Relaxed structures from a DFT study of the reaction O-H* + HfCl4 → O-HfCl3* + HCl (first ligand exchange) on Si0.5Ge0.5(100), with OH on each dimer's Si and H on its Ge, on alternate sides of the row

They can include metastable forms and reference structures, such as a clean host or a free molecule. Learned potentials proposed many of the starting structures, and made any amorphous part.

A slab (Cl3Ge28H23HfO4Si28), relaxed in r2SCAN+rVV10 with the first 32 atoms held:
87
Lattice="11.0667 0 0 0 11.0667 0 0 0 27.5" pbc="T T F"
H 3.598 0.842 6.015
H 9.121 0.841 6.006
H 4.704 1.916 6.021
H 10.257 1.954 6.036
H 0.807 3.582 6.037
H 6.372 3.599 6.017
H 1.93 4.685 6.029
H 7.483 4.721 6.046
H 9.133 6.326 6.044
H 3.584 6.371 6
H 4.724 7.488 6.036
H 10.237 7.505 6.044
H 0.831 9.102 6.049
H 6.342 9.119 6.042
H 1.928 10.234 6.017
H 7.467 10.225 6.018
Ge 2.767 0 6.959
Ge 8.3 0 6.959
Si 0 2.767 6.959
Ge 5.533 2.767 6.959
Ge 2.767 5.533 6.959
Si 8.3 5.533 6.959
Si 0 8.3 6.959
Si 5.533 8.3 6.959
Si 1.383 1.383 8.343
Ge 6.917 1.383 8.343
Si 4.15 4.15 8.343
Ge 9.683 4.15 8.343
Si 1.383 6.917 8.343
Si 6.917 6.917 8.343
Ge 4.15 9.683 8.343
Ge 9.683 9.683 8.343
Si 2.725 2.807 9.675
Si 0.047 5.516 9.702
Ge 5.537 5.53 9.72
Ge 2.756 8.276 9.742
Si 8.255 8.306 9.688
Si 5.546 11.051 9.717
Ge 0.001 0.042 9.759
Ge 8.333 2.738 9.787
Ge 4.115 1.388 10.994
Ge 9.66 6.902 10.987
Si 1.368 4.131 11.129
Si 6.933 4.158 11.063
Si 1.4 9.7 11.057
Si 9.717 1.393 11.224
Ge 4.169 6.917 11.218
Ge 6.903 9.669 11.168
Ge 5.534 2.777 12.381
Si 8.273 5.545 12.36
Ge 11.051 8.327 12.363
Si 2.768 11.054 12.368
Si 0.041 2.761 12.566
Ge 2.735 5.49 12.607
Si 5.54 8.303 12.639
Ge 8.34 11.058 12.631
Si 1.448 1.291 13.824
Ge 9.637 4.224 13.834
Si 4.082 9.761 13.843
Ge 6.835 1.429 13.939
Si 6.98 6.837 13.853
Ge 1.307 6.994 13.917
Si 9.77 9.607 13.911
Ge 4.221 4.089 13.965
Si 5.005 0.432 15.123
Ge 3.264 2.17 15.138
Si 6.07 5.072 15.147
Si 10.524 6.056 15.085
Ge 8.789 7.785 15.123
Ge 2.253 8.893 15.132
Si 0.476 10.607 15.088
Ge 7.787 3.322 15.154
H 2.836 2.503 16.582
H 8.204 2.984 16.597
O 10.935 5.587 16.631
H 8.398 8.129 16.566
H 2.651 8.528 16.572
O 5.362 10.935 16.638
O 11.034 11.028 16.603
O 5.788 5.458 16.727
H 4.892 5.69 16.992
H 0.437 0.661 17.067
H 5.869 0.442 17.218
Hf 0.544 5.026 18.292
Cl 2.829 5.486 18.321
Cl 0.158 2.739 18.521
Cl 10.529 6.207 19.956
